Relaxed crystal structures

NaGaTe2 (I-42d), relaxed in r2SCAN+rVV10:
{"group": "I-42d", "cell": {"a": 7.174, "c": 10.224}, "sites": [["Na", "4a", 0, 0, 0], ["Ga", "4b", 0, 0, 0.5], ["Te", "8d", 0.3036, 0.25, 0.125]]}

Li2SiTe3 (Cmc21), relaxed in r2SCAN+rVV10:
{"group": "Cmc2_1", "cell": {"a": 13.193, "b": 7.664, "c": 6.97}, "sites": [["Li", "8b", 0.1647, 0.3507, 0.995], ["Si", "4a", 0, 0.1592, 0.4807], ["Te", "8b", 0.1575, 0.307, 0.3827], ["Te", "4a", 0, 0.1556, 0.8559]]}
